Relaxed point defects in NiAlLiBr6 (P-1)

Each is one defect in a periodic cell, named by the atoms that it adds and removes. Nearby atoms may have rearranged, and its site needn't be the most stable one. Unless it was free, the lattice is the bulk crystal's, which may come from another functional.

One Al vacancy (Al7Br48Li8Ni8, net moment 17 μB), relaxed in r2SCAN:
71
Lattice="9.6835 -6.6623 -7.3009 -0.2948 -13.213 -14.4755 18.669 1.3731 -14.8888" pbc="T T T"
Br 23.945 -16.903 -32.379
Br 23.132 -13.811 -29.897
Li 21.822 -15.407 -28.184
Br 19.693 -13.615 -28.161
Br 19.924 -17.244 -28.123
Al 24.911 -10.169 -27.416
Br 16.668 -11.902 -27.34
Br 16.935 -15.481 -27.171
Br 23.706 -10.346 -25.455
Br 14.518 -17.57 -25.182
Al 12.223 -14.245 -24.226
Br 20.719 -12.496 -23.811
Br 20.688 -8.506 -23.451
Br 27.067 -7.206 -23.279
Br 17.689 -10.813 -23.167
Br 17.299 -7.297 -23.144
Li 15.559 -9.217 -23.021
Br 13.91 -14.379 -22.626
Ni 18.539 -5.34 -22.011
Ni 18.766 -8.909 -21.888
Ni 9.17 -16.193 -21.757
Li 12.342 -16.262 -21.542
Br 14.032 -10.758 -21.386
Li 21.601 -8.633 -21.029
Br 10.421 -14.292 -20.702
Br 19.622 -7.008 -20.439
Br 16.56 -5.373 -20.197
Br 7.199 -12.599 -20.106
Al 25.25 -3.517 -19.97
Br 16.9 -8.96 -19.838
Br 7.508 -16.137 -19.727
Al 15.679 -10.894 -19.733
Br 13.309 -7.579 -18.854
Br 14.629 -11.049 -17.685
Br 20.438 -2.305 -16.956
Al 12.32 -7.745 -16.775
Br 20.814 -5.869 -16.752
Al 2.799 -15.006 -16.627
Br 11.126 -9.721 -16.602
Li 15.569 -2.679 -16.364
Br 17.689 -4.201 -16.041
Li 6.25 -9.865 -15.902
Br 8.27 -11.583 -15.788
Br 8.033 -7.921 -15.84
Br 14.023 -7.852 -15.176
Ni 19.037 -5.999 -14.79
Ni 18.807 -2.311 -14.804
Ni 9.349 -9.666 -14.58
Ni 9.21 -5.948 -14.603
Ni -0.289 -13.179 -14.442
Br 14.239 -3.824 -14.378
Br 4.692 -11.396 -14.273
Li 12.56 -9.495 -13.473
Br 10.468 -7.758 -13.373
Br 0.918 -11.246 -13.293
Br 10.37 -4.046 -13.318
Br 7.344 -6.088 -12.72
Al 15.879 -4.133 -12.741
Br 7.547 -9.639 -12.58
Br 13.48 -0.871 -11.84
Br 3.981 -7.989 -11.323
Br 5.724 -8.113 -9.762
Br 11.325 -3.011 -9.467
Br 11.441 -6.568 -9.243
Br 1.668 -6.934 -8.733
Br 8.173 -1.299 -8.61
Br 8.368 -4.869 -8.499
Li 6.213 -3.178 -8.448
Br 4.898 -4.855 -6.688
Br 1.008 -4.68 -5.975
Br 4.148 -1.626 -4.197
